Relaxed structures from a DFT study of these cases:
- an O vacancy with 2 N in place of 2 O beside it near the interface of amorphous HfO2 on amorphous InGaZn4O7
- an O vacancy near the interface of amorphous HfO2 on amorphous InGaZn4O7

They can include metastable forms and reference structures, such as a clean host or a free molecule. Learned potentials proposed many of the starting structures, and made any amorphous part.

A periodic cell (Ga11Hf40In11N2O154Zn44, charge +2), relaxed in r2SCAN:
262
Lattice="11 0 0 0 11 0 0 0 26.5684" pbc="T T T"
O 4.378 8.567 0.16
O 10.974 7.139 0.549
O 2.93 6.468 0.652
O 9.697 9.486 0.829
In 1.338 2.552 0.889
O 6.748 8.93 0.96
Zn 7.338 7.068 1.111
O 1.89 10 1.127
Zn 0.037 10.821 1.176
O 6.141 5.534 1.29
Zn 5.866 1.785 1.441
O 1.222 4.511 1.507
Zn 2.87 8.351 1.469
In 7.956 10.484 1.611
O 5.173 10.951 1.556
Zn 4.399 6 1.983
Zn 3.314 0.102 2.127
O 10.781 1.564 2.111
Zn 10.126 7.89 2.178
O 7.765 1.44 2.258
O 2.53 1.847 2.489
O 5.305 3.251 2.53
Zn 5.531 9.103 2.569
O 8.823 4.141 2.714
Zn 6.843 4.368 2.717
Ga 9.212 2.38 2.841
O 8.387 7.27 2.778
O 4.178 7.81 2.896
Zn 1.423 5.222 3.251
O 3.413 5.427 3.603
O 6.994 9.985 3.615
In 3.669 3.22 3.738
O 0.06 6.563 3.665
Zn 0.919 1.874 3.793
O 10.22 9.249 3.882
O 3.87 10.643 4.005
In 8.966 5.753 4.15
Zn 5.688 0.236 4.415
O 1.657 3.555 4.462
Zn 8.187 8.788 4.54
O 9.873 1.938 4.577
O 7.003 4.927 4.625
Ga 3.524 7.063 4.635
O 2.126 8.442 4.555
Ga 0.343 8.023 4.775
Zn 10.096 10.996 4.757
O 4.973 2.091 5.036
O 1.166 0.366 5.213
Ga 2.654 10.107 5.216
Zn 6.303 3.404 5.509
O 8.23 7.26 5.685
O 4.972 7.425 5.743
Zn 0.961 4.731 5.917
O 9.975 5.035 5.901
O 2.3 6.155 6.128
Zn 6.468 6.189 6.103
O 8.848 10.429 6.12
Zn 9.476 3.143 6.164
O 5.917 10.874 6.415
O 0.055 8.052 6.592
Ga 1.062 1.442 6.769
Zn 4.606 1.391 6.796
O 7.69 2.468 6.765
Zn 5.237 9.009 6.834
Ga 7.621 0.535 6.942
O 5.276 4.505 6.888
O 3.194 9.58 6.934
O 0.37 3.11 7.018
Zn 3.639 5.369 7.32
O 2.773 1.224 7.443
In 9.413 6.665 7.37
Zn 1.899 7.796 7.502
Zn 10.178 9.712 7.455
O 10.948 0.509 7.907
O 7.521 5.622 7.912
In 6.537 3.719 8.462
Ga 2.559 10.614 8.532
O 5.152 2.093 8.551
O 3.381 6.965 8.598
O 6.097 8.44 8.565
O 7.63 0.286 8.737
O 9.338 8.481 8.735
Zn 0.564 4.038 8.797
O 2.546 4.223 8.851
O 10.586 5.693 8.852
O 1.37 9.234 8.869
Zn 3.258 2.452 9.243
Zn 5.737 0.535 9.515
Zn 4.325 8.437 9.504
In 6.664 6.589 9.565
Ga 0.112 1.192 9.677
O 4.078 10.367 9.677
O 1.94 0.935 9.896
In 7.758 9.439 9.865
O 5.34 4.985 10.037
O 10.694 2.912 10.154
In 3.308 5.655 10.245
In 10.946 9.134 10.387
O 9.94 0.099 10.541
O 7.315 3.127 10.497
Ga 10.178 6.107 10.589
Zn 8.235 1.379 10.672
O 8.307 6.036 10.762
O 0.674 7.212 11.008
O 6.805 0.046 11.06
O 3.959 2.221 11.143
O 6.613 8.03 11.142
O 3.839 7.515 11.313
Zn 5.525 3.397 11.388
O 9.153 8.818 11.45
In 3.264 0.171 11.598
Zn 8.28 4.348 11.769
O 2.582 4.882 12.042
O 1.522 10.012 12
Zn 10.426 3.008 12.144
Zn 2.185 8.223 12.064
Zn 2.573 2.9 12.332
N 10.211 5.157 12.351
Ga 5.269 8.114 12.387
Zn 8.211 7.397 12.451
Zn 9.227 10.52 12.502
O 9.031 1.598 12.635
Zn 0.989 5.804 12.619
O 4.628 9.803 12.72
O 0.922 2.135 12.943
Zn 6.264 10.909 12.898
O 5.052 4.024 13.201
N 9.575 6.156 13.421
O 3.446 0.936 13.634
O 6.17 7.072 13.629
O 6.314 1.68 13.7
O 7.989 4.01 13.71
O 1.725 7.276 13.676
O 7.643 9.851 13.655
Zn 3.504 5.133 13.798
Zn 0.95 10.721 13.813
Zn 6.38 5.101 13.977
O 10.284 9.676 13.971
Ga 8.056 2.169 14.125
Zn 10.627 7.735 14.198
O 2.838 3.352 14.413
Hf 4.649 2.294 14.63
Zn 3.955 10.309 14.703
Hf 0.988 2.679 14.948
O 10.467 3.873 15.083
O 4.444 8.46 15.21
O 2.05 9.758 15.181
Hf 9.069 5.273 15.392
Hf 8.686 9.848 15.376
O 0.627 0.86 15.537
O 8.505 7.772 15.47
O 8.508 1.049 15.598
O 3.224 5.837 15.556
Hf 2.465 7.744 15.575
O 6.993 5.726 15.734
Hf 6.303 7.713 15.679
O 4.872 0.752 16.01
O 0.499 7.341 16.027
O 5.009 3.704 16.109
O 8.067 3.624 16.333
O 6.815 9.599 16.436
O 10.205 9.566 16.667
O 1.738 3.278 16.803
Hf 1.125 10.411 16.997
Hf 3.31 4.488 17.086
O 5.337 6.839 17.262
Hf 8.841 2.057 17.424
O 9.605 5.833 17.386
Hf 5.905 0.05 17.534
Hf 6.521 4.652 17.474
O 2.552 8.67 17.464
Hf 10.389 7.692 17.677
O 2.168 0.766 17.954
O 10.474 0.817 18.05
O 10.202 3.312 18.349
O 2.846 6.052 18.294
O 7.766 0.512 18.367
Hf 1.002 2.247 18.51
O 4.825 4.212 18.523
Hf 4.049 7.728 18.518
O 4.861 9.783 18.631
O 7.558 3.175 18.677
O 8.719 8.532 18.698
O 0.282 9.411 18.776
O 7.428 5.842 18.877
O 5.253 1.457 19.158
O 2.341 3.705 19.228
Hf 9.126 4.804 19.331
O 0.499 6.98 19.365
Hf 9.515 10.425 19.429
O 5.601 7.514 19.891
Hf 4.185 3.154 20.128
Hf 1.814 5.543 20.109
Hf 7.66 7.667 20.199
O 2.486 10.29 20.287
O 2.96 7.498 20.432
Hf 4.42 10.868 20.356
O 9.104 1.185 20.528
O 0.851 1.881 20.508
Hf 7.225 1.977 20.488
Hf 1.18 8.725 20.476
O 10.927 4.613 20.64
O 9 6.356 20.834
O 8.559 3.673 20.944
O 8.558 9.427 21.044
O 10.935 10.337 21.03
O 5.877 3.417 21.11
O 6.318 0.258 21.174
O 3.499 1.484 21.231
O 3.55 4.889 21.175
Hf 10.253 2.624 21.507
Hf 4.762 7.413 21.739
Hf 1.705 0.504 21.871
O 4.639 9.479 21.871
O 10.867 7.887 22.071
O 6.763 8.076 22.164
O 1.407 5.919 22.268
Hf 10.207 5.808 22.406
O 1.792 9.441 22.519
O 5.835 5.892 22.603
O 7.503 2.217 22.683
O 10.904 1.119 22.848
Hf 9.852 9.765 22.754
Hf 6.431 10.078 22.819
O 1.896 3.154 23.047
Hf 6.632 4.05 22.96
O 10.392 3.835 23.161
Hf 3.023 4.688 23.16
O 3.523 7.136 23.328
O 8.338 5.455 23.419
Hf 1.48 7.709 23.48
O 8.256 10.791 23.477
O 4.695 3.512 23.661
O 8.84 8.25 23.798
O 2.259 0.724 23.907
Hf 7.142 7.058 24.082
O 5.672 0.467 24.182
Hf 0.585 2.343 24.48
O 10.948 6.633 24.515
O 5.944 8.778 24.523
Hf 7.74 1.44 24.643
O 0 9.512 24.551
Hf 4.041 1.889 24.844
O 7.294 3.554 24.939
Zn 9.234 4.066 24.883
O 2.488 5.588 24.91
O 9.558 1.989 24.977
O 5.626 6.053 25.215
O 2.24 8.393 25.232
Hf 3.937 7.105 25.465
Hf 1.905 10.387 25.461
Hf 9.868 8.081 25.627
O 2.421 2.769 25.661
O 0.036 3.988 25.762
O 3.74 0.086 25.885
O 8.2 7.002 25.909
O 0.701 0.881 26.149
Hf 5.563 10.11 26.119
Zn 5.966 4.366 26.236
O 7.301 0.27 26.268
O 5.234 2.529 26.282
Hf 1.081 5.629 26.404

A periodic cell (Ga11Hf40In11N2O154Zn44, charge +3, net moment 1 μB), relaxed in r2SCAN:
262
Lattice="11 0 0 0 11 0 0 0 26.5684" pbc="T T T"
O 4.378 8.553 0.193
O 10.933 7.085 0.535
O 2.947 6.425 0.663
O 9.705 9.469 0.831
In 1.404 2.48 0.886
O 6.732 8.957 0.988
Zn 7.321 7.098 1.133
Zn 0.143 10.755 1.082
O 6.152 5.541 1.302
O 1.866 9.945 1.434
Zn 5.85 1.796 1.504
O 1.237 4.451 1.512
Zn 2.843 8.331 1.489
O 5.126 10.976 1.548
In 7.986 10.495 1.59
O 10.809 1.537 2.05
Zn 4.409 5.988 2.014
Zn 3.277 0.046 2.213
O 7.776 1.446 2.243
Zn 10.153 7.904 2.184
O 2.561 1.846 2.528
O 5.327 3.276 2.59
Zn 5.524 9.126 2.6
O 8.857 4.133 2.698
Zn 6.883 4.374 2.714
Ga 9.254 2.368 2.788
O 8.402 7.271 2.787
O 4.204 7.793 2.907
Zn 1.414 5.182 3.257
O 3.397 5.43 3.639
O 7.017 9.997 3.615
O 0.079 6.55 3.659
Zn 0.927 1.857 3.781
In 3.672 3.227 3.772
O 10.224 9.215 3.903
In 9.006 5.734 4.142
O 3.933 10.601 4.064
Zn 5.737 0.263 4.421
O 9.906 1.918 4.539
O 1.659 3.545 4.495
Zn 8.199 8.732 4.478
O 7.046 4.915 4.63
Ga 3.557 7.067 4.634
O 2.147 8.404 4.601
Zn 10.11 10.972 4.742
Ga 0.358 7.999 4.788
O 4.982 2.09 5.056
O 1.191 0.342 5.217
Ga 2.671 10.079 5.233
Zn 6.315 3.403 5.486
O 8.247 7.237 5.683
O 4.997 7.411 5.738
O 10.017 5.019 5.897
Zn 1.007 4.72 5.968
Zn 9.515 3.128 6.133
Zn 6.495 6.183 6.096
O 8.894 10.431 6.144
O 2.331 6.15 6.272
O 5.962 10.896 6.42
O 0.065 8.01 6.605
Zn 5.326 9.031 6.718
Ga 1.079 1.414 6.771
Zn 4.608 1.363 6.798
O 7.721 2.466 6.754
Ga 7.67 0.541 6.941
O 5.307 4.526 6.895
O 0.385 3.08 7.044
O 3.223 9.538 6.951
Zn 3.668 5.338 7.429
In 9.438 6.637 7.352
Zn 10.214 9.667 7.447
O 2.786 1.193 7.46
Zn 1.968 7.771 7.544
O 10.983 0.461 7.915
O 7.577 5.561 7.944
O 6.315 8.404 8.337
In 6.572 3.67 8.417
O 5.157 2.085 8.548
Ga 2.57 10.553 8.526
O 7.678 0.308 8.747
Zn 0.57 3.994 8.834
O 3.489 6.999 8.816
O 9.393 8.448 8.779
O 2.554 4.228 8.885
O 10.515 5.611 8.878
O 1.379 9.174 8.889
Zn 3.252 2.433 9.231
Zn 4.597 8.486 9.401
Zn 5.757 0.546 9.512
In 6.633 6.518 9.527
O 4.125 10.348 9.636
Ga 0.134 1.117 9.677
In 7.715 9.379 9.783
O 1.96 0.88 9.901
O 5.313 4.925 10.045
O 10.706 2.829 10.175
In 3.298 5.609 10.371
In 10.907 9.066 10.396
O 7.306 3.08 10.456
O 9.973 0.017 10.561
Zn 8.248 1.332 10.577
Ga 10.075 6.068 10.575
O 6.018 8.07 10.826
O 8.197 6.097 10.897
O 6.829 10.983 11.039
O 3.935 2.188 11.139
O 0.544 7.167 11.084
Zn 5.495 3.354 11.348
In 3.277 0.114 11.545
O 8.973 8.776 11.469
Zn 8.131 4.295 11.745
O 2.264 4.716 11.988
O 1.544 9.943 11.972
Zn 10.455 2.916 12.149
O 3.699 6.961 12.136
Zn 2.176 8.189 12.187
N 10.119 5.04 12.314
Zn 2.528 2.793 12.358
Zn 9.147 10.516 12.448
Ga 5.203 8.01 12.481
O 8.986 1.599 12.572
Zn 8.291 7.397 12.639
Zn 0.88 5.867 12.688
O 4.593 9.757 12.665
Zn 6.228 10.863 12.851
O 0.892 1.96 13.039
O 5.039 4.062 13.143
N 9.649 5.925 13.313
Zn 3.487 5.257 13.547
O 6.454 7.096 13.534
O 3.447 0.947 13.598
O 6.285 1.669 13.623
O 7.955 4.013 13.708
O 7.582 9.837 13.72
Zn 0.968 10.893 13.739
O 1.415 7.367 13.777
Ga 8.018 2.169 14.049
O 10.262 9.908 13.957
Zn 6.328 5.064 14.08
O 2.862 3.393 14.396
Zn 10.645 8.032 14.454
Hf 4.651 2.312 14.592
Zn 3.961 10.323 14.651
Hf 1.047 2.733 15.001
O 4.509 8.421 15.004
O 10.571 3.973 15.068
O 2.047 9.804 15.13
O 8.738 7.732 15.313
Hf 9.113 5.292 15.424
O 3.238 5.885 15.398
Hf 8.68 9.994 15.379
O 8.494 1.104 15.561
Hf 2.505 7.787 15.559
Hf 6.339 7.758 15.622
O 0.662 0.949 15.668
O 7.035 5.782 15.765
O 4.905 0.749 15.977
O 5.087 3.754 16.028
O 0.601 7.39 16.158
O 8.169 3.683 16.341
O 6.861 9.566 16.437
O 10.213 9.596 16.631
O 1.833 3.317 16.845
Hf 3.368 4.585 16.957
Hf 1.149 10.447 16.997
O 5.294 6.952 17.176
Hf 8.851 2.071 17.431
O 9.647 5.857 17.369
O 2.652 8.739 17.404
Hf 6.581 4.604 17.499
Hf 5.904 0.069 17.555
Hf 10.367 7.737 17.677
O 2.172 0.751 18.053
O 10.472 0.829 18.089
O 7.809 0.406 18.308
O 10.206 3.346 18.328
O 2.848 6.065 18.255
Hf 1.005 2.27 18.532
O 7.376 2.968 18.531
O 4.809 4.232 18.461
Hf 4.055 7.739 18.515
O 8.692 8.524 18.687
O 4.873 9.792 18.656
O 0.286 9.401 18.759
O 7.489 5.779 18.887
O 5.251 1.438 19.132
O 2.292 3.715 19.339
Hf 9.332 4.965 19.34
O 0.419 6.94 19.356
Hf 9.481 10.44 19.429
O 5.601 7.473 19.875
Hf 4.173 3.203 20.1
Hf 1.812 5.552 20.142
Hf 7.654 7.68 20.228
Hf 7.192 1.988 20.448
O 2.909 7.521 20.43
O 2.458 10.246 20.43
Hf 4.392 10.889 20.361
O 9.048 1.143 20.528
O 0.738 1.913 20.515
Hf 1.127 8.719 20.452
O 8.561 3.666 20.682
O 10.934 4.641 20.7
O 9.007 6.41 20.917
O 8.576 9.404 21.027
O 3.44 1.538 21.129
O 5.86 3.394 21.134
O 10.954 10.335 21.062
O 6.255 0.314 21.219
O 3.591 4.957 21.177
Hf 10.135 2.65 21.53
Hf 4.754 7.383 21.722
Hf 1.653 0.596 21.844
O 4.617 9.466 21.845
O 10.979 7.953 22.076
O 6.731 8.097 22.164
O 1.42 5.94 22.268
Hf 10.185 5.862 22.519
O 7.684 2.33 22.638
O 5.843 5.887 22.598
Hf 9.832 9.766 22.772
O 10.867 1.146 22.874
O 1.779 9.647 22.942
Hf 6.342 10.101 22.855
O 1.788 3.27 22.98
Hf 6.578 4.035 23.005
O 10.307 3.877 23.161
Hf 3.001 4.703 23.164
O 3.548 7.189 23.339
O 8.206 10.773 23.446
O 8.287 5.43 23.474
Hf 1.519 7.668 23.524
O 4.649 3.493 23.665
O 8.868 8.164 23.724
O 2.33 0.974 23.792
Hf 7.113 7.071 24.076
O 5.669 0.553 24.173
Hf 0.574 2.423 24.474
O 10.932 6.646 24.473
O 5.927 8.811 24.54
Hf 7.772 1.42 24.639
O 10.83 9.576 24.627
Hf 4.04 1.9 24.902
Zn 9.171 4.06 24.915
O 2.427 5.666 24.869
O 9.565 1.999 25.024
O 7.227 3.495 24.961
Hf 1.856 10.4 25.024
O 5.596 6.037 25.205
O 2.182 8.385 25.299
Hf 3.926 7.117 25.499
O 2.398 2.874 25.641
Hf 9.844 8.077 25.646
O 10.99 4.034 25.739
O 3.664 0.013 25.767
O 8.142 7.06 25.905
O 0.803 0.835 26.042
O 7.292 0.263 26.247
Hf 5.515 10.125 26.167
Zn 5.938 4.368 26.273
O 5.164 2.554 26.376
Hf 1.085 5.596 26.442

A periodic cell (Ga11Hf40In11N2O154Zn44, charge +2, net moment 2 μB), relaxed in r2SCAN:
262
Lattice="11 0 0 0 11 0 0 0 26.5684" pbc="T T T"
O 4.359 8.546 0.24
O 10.934 7.066 0.53
O 2.937 6.423 0.683
O 9.711 9.448 0.829
In 1.418 2.45 0.869
O 6.731 8.93 0.998
Zn 7.323 7.072 1.133
Zn 0.168 10.717 1.06
O 6.159 5.51 1.314
Zn 5.872 1.769 1.491
O 1.22 4.421 1.493
Zn 2.83 8.296 1.534
O 1.841 9.899 1.572
In 7.993 10.466 1.582
O 5.135 10.956 1.552
O 10.824 1.513 2.032
Zn 4.417 5.977 2.01
Zn 3.291 0.017 2.218
O 7.796 1.418 2.228
Zn 10.158 7.88 2.168
O 2.594 1.823 2.5
O 5.369 3.221 2.618
Zn 5.516 9.104 2.609
O 8.867 4.106 2.697
Zn 6.895 4.349 2.722
Ga 9.27 2.341 2.769
O 8.411 7.241 2.794
O 4.224 7.75 2.951
Zn 1.449 5.15 3.229
O 3.425 5.375 3.627
O 7.028 9.97 3.617
Zn 0.949 1.808 3.732
O 0.094 6.507 3.663
In 3.7 3.178 3.773
O 10.216 9.174 3.915
In 9.018 5.701 4.14
O 3.971 10.558 4.059
Zn 8.188 8.677 4.449
Zn 5.758 0.199 4.476
O 9.911 1.879 4.519
O 1.674 3.488 4.463
O 7.061 4.887 4.644
O 2.161 8.363 4.607
Ga 3.563 7.002 4.671
Zn 10.096 10.942 4.716
Ga 0.374 7.967 4.776
O 1.224 0.296 5.137
O 5.015 2.04 5.076
Ga 2.702 10.034 5.215
Zn 6.34 3.365 5.497
O 8.244 7.214 5.697
O 4.995 7.372 5.809
Zn 0.994 4.679 5.902
O 10.004 4.971 5.894
Zn 9.514 3.07 6.113
Zn 6.5 6.145 6.115
O 8.863 10.441 6.127
O 2.334 6.085 6.173
O 5.95 10.819 6.486
O 0.067 7.987 6.6
Ga 1.141 1.378 6.669
Zn 4.651 1.347 6.834
O 7.727 2.435 6.777
O 5.325 4.483 6.898
Zn 5.263 8.956 6.892
O 3.226 9.516 6.95
Ga 7.644 0.518 6.973
O 0.4 3.015 6.977
O 2.817 1.174 7.417
Zn 3.679 5.324 7.393
In 9.433 6.601 7.353
Zn 10.149 9.627 7.372
Zn 1.911 7.701 7.534
O 0.083 0.346 7.792
O 7.571 5.596 8.004
In 6.556 3.696 8.463
Ga 2.603 10.544 8.51
O 5.181 2.064 8.596
Zn 0.636 3.982 8.72
O 3.385 6.881 8.668
O 6.116 8.379 8.679
O 7.645 0.279 8.784
O 10.724 5.688 8.756
O 9.333 8.468 8.756
O 2.592 4.192 8.889
O 1.469 9.128 8.941
Zn 3.274 2.415 9.263
Ga 0.207 1.084 9.496
Zn 4.282 8.375 9.545
Zn 5.738 0.504 9.574
In 6.72 6.528 9.684
O 4.129 10.325 9.671
O 2.006 0.866 9.857
In 7.7 9.402 9.888
O 10.767 2.77 9.983
O 5.347 4.966 10.091
In 10.881 9.073 10.286
In 3.291 5.597 10.363
O 10.022 0.11 10.455
Zn 8.228 1.352 10.545
O 7.349 3.123 10.472
Ga 10.316 5.986 10.508
O 8.468 6.114 10.851
O 6.843 0.012 11.134
O 0.525 7.248 11.128
O 3.898 2.261 11.171
O 3.764 7.529 11.346
O 6.607 7.927 11.312
Zn 5.542 3.362 11.401
O 9.101 9.007 11.492
In 3.303 0.158 11.587
Zn 8.434 4.302 11.652
N 10.495 4.642 11.877
Zn 10.619 2.689 11.957
O 1.514 10.062 12.028
Zn 2.073 8.205 12.053
O 2.488 4.938 12.188
Zn 9.456 10.697 12.362
Zn 2.621 2.913 12.547
Zn 8.229 7.568 12.462
Ga 5.173 8.118 12.464
O 9.044 1.611 12.559
O 4.609 9.848 12.715
Zn 0.79 5.715 12.997
Zn 6.318 10.843 12.99
O 5.059 4.048 13.181
O 0.899 2.007 13.271
O 3.556 1.079 13.587
O 8.058 4.161 13.584
O 6.396 1.718 13.655
Zn 0.995 10.994 13.717
Zn 3.561 5.271 13.847
N 9.341 6.796 13.837
O 5.597 6.919 13.809
O 1.542 7.49 13.765
O 7.166 9.296 13.941
Zn 6.41 5.133 13.996
Ga 8.169 2.296 14.078
O 10.151 10.086 14.075
Zn 10.692 8.141 14.221
O 2.827 3.431 14.523
Hf 4.727 2.428 14.614
O 0.282 4.928 14.754
Zn 3.931 10.569 14.82
Hf 0.84 3.022 15.135
O 1.963 10.19 15.237
O 9.586 3.144 15.337
Hf 9.296 5.22 15.277
O 4.369 8.736 15.302
Hf 8.476 10.067 15.361
O 8.137 1.076 15.598
O 3.106 6.084 15.57
Hf 6.299 7.878 15.569
Hf 2.462 8.032 15.588
O 7.229 5.785 15.689
O 8.483 8.043 15.937
O 5.103 3.992 15.976
O 4.875 0.989 16.085
O 0.424 8.248 16.131
O 0.207 1.352 16.161
O 6.685 9.748 16.514
O 1.896 3.363 16.871
O 9.711 10.138 16.934
Hf 3.392 4.649 16.989
Hf 0.876 10.505 17.023
Hf 9.24 1.976 17.164
O 9.738 5.904 17.173
O 5.386 6.934 17.187
Hf 9.913 7.927 17.432
O 7.895 3.547 17.507
Hf 6.523 4.974 17.468
O 2.602 8.706 17.514
Hf 5.939 0.235 17.582
O 2.121 0.659 18.011
O 10.466 3.443 18.058
O 2.934 6.063 18.353
O 7.787 0.777 18.491
O 10.474 0.93 18.505
Hf 1.103 2.265 18.541
O 4.893 4.248 18.475
Hf 4.07 7.784 18.513
O 0.118 9.319 18.679
O 4.898 9.886 18.67
O 8.507 8.602 18.763
O 7.614 5.922 18.873
Hf 9.421 4.895 19.136
O 5.319 1.539 19.229
O 2.367 3.698 19.367
O 0.407 6.854 19.398
Hf 9.402 10.451 19.454
O 5.603 7.452 19.888
Hf 4.244 3.231 20.13
Hf 1.81 5.551 20.134
O 8.633 3.372 20.202
Hf 7.655 7.605 20.302
Hf 1.071 8.656 20.325
O 2.902 7.532 20.435
O 2.455 10.21 20.404
Hf 4.379 10.865 20.386
Hf 7.211 1.848 20.472
O 0.757 1.938 20.568
O 10.895 4.566 20.652
O 8.985 0.913 20.846
O 8.982 6.262 20.929
O 10.982 10.292 21.016
O 3.444 1.539 21.114
O 5.976 3.402 21.116
O 8.604 9.299 21.104
O 3.649 5.002 21.204
O 6.235 0.27 21.292
Hf 10.087 2.571 21.501
Hf 4.72 7.333 21.715
Hf 1.65 0.557 21.807
O 4.602 9.43 21.854
O 10.981 7.947 22.051
O 6.698 8.053 22.204
O 1.412 5.914 22.254
Hf 10.224 5.801 22.447
O 7.781 2.398 22.598
O 5.836 5.856 22.624
Hf 9.822 9.794 22.727
O 10.883 1.084 22.888
Hf 6.324 10.036 22.901
O 1.797 3.305 23.024
Hf 6.569 4.021 23.023
O 1.796 9.651 22.958
O 10.285 3.822 23.102
Hf 3.028 4.717 23.177
O 3.529 7.16 23.342
O 8.292 5.402 23.493
Hf 1.501 7.674 23.492
O 8.177 10.764 23.461
O 4.648 3.454 23.649
O 2.35 0.978 23.765
O 8.831 8.19 23.758
Hf 7.119 7.037 24.096
O 5.662 0.53 24.192
Hf 0.583 2.405 24.449
O 10.941 6.638 24.46
Hf 7.779 1.395 24.643
O 5.875 8.766 24.581
O 10.84 9.548 24.607
Hf 4.032 1.873 24.897
Zn 9.169 4.047 24.876
O 2.454 5.643 24.898
O 9.565 1.984 25.022
O 7.211 3.455 24.966
Hf 1.849 10.385 24.966
O 5.58 6.016 25.228
O 2.187 8.381 25.283
Hf 3.919 7.127 25.508
O 2.396 2.848 25.641
Hf 9.847 8.058 25.616
O 10.988 4.029 25.695
O 3.646 10.99 25.773
O 8.149 7.023 25.92
O 0.809 0.804 26.032
Hf 5.496 10.11 26.187
O 7.288 0.246 26.252
Zn 5.923 4.343 26.276
O 5.143 2.538 26.388
Hf 1.078 5.579 26.425
